Relaxed crystal structures

YbCu (Pnma), relaxed in r2SCAN:
{"group": "Pnma", "cell": {"a": 7.36, "b": 4.189, "c": 5.586}, "sites": [["Yb", "4c", 0.1798, 0.25, 0.1279], ["Cu", "4c", 0.0323, 0.25, 0.6142]]}

BaSi (Pnma), relaxed in r2SCAN:
{"group": "Pnma", "cell": {"a": 9.397, "b": 4.134, "c": 6.441}, "sites": [["Ba", "4c", 0.1804, 0.25, 0.1003], ["Si", "4c", 0.0256, 0.25, 0.6013]]}

CaSi (Pnma), relaxed in r2SCAN:
{"group": "Pnma", "cell": {"a": 8.4, "b": 3.899, "c": 5.786}, "sites": [["Ca", "4c", 0.1802, 0.25, 0.1114], ["Si", "4c", 0.0371, 0.25, 0.6128]]}
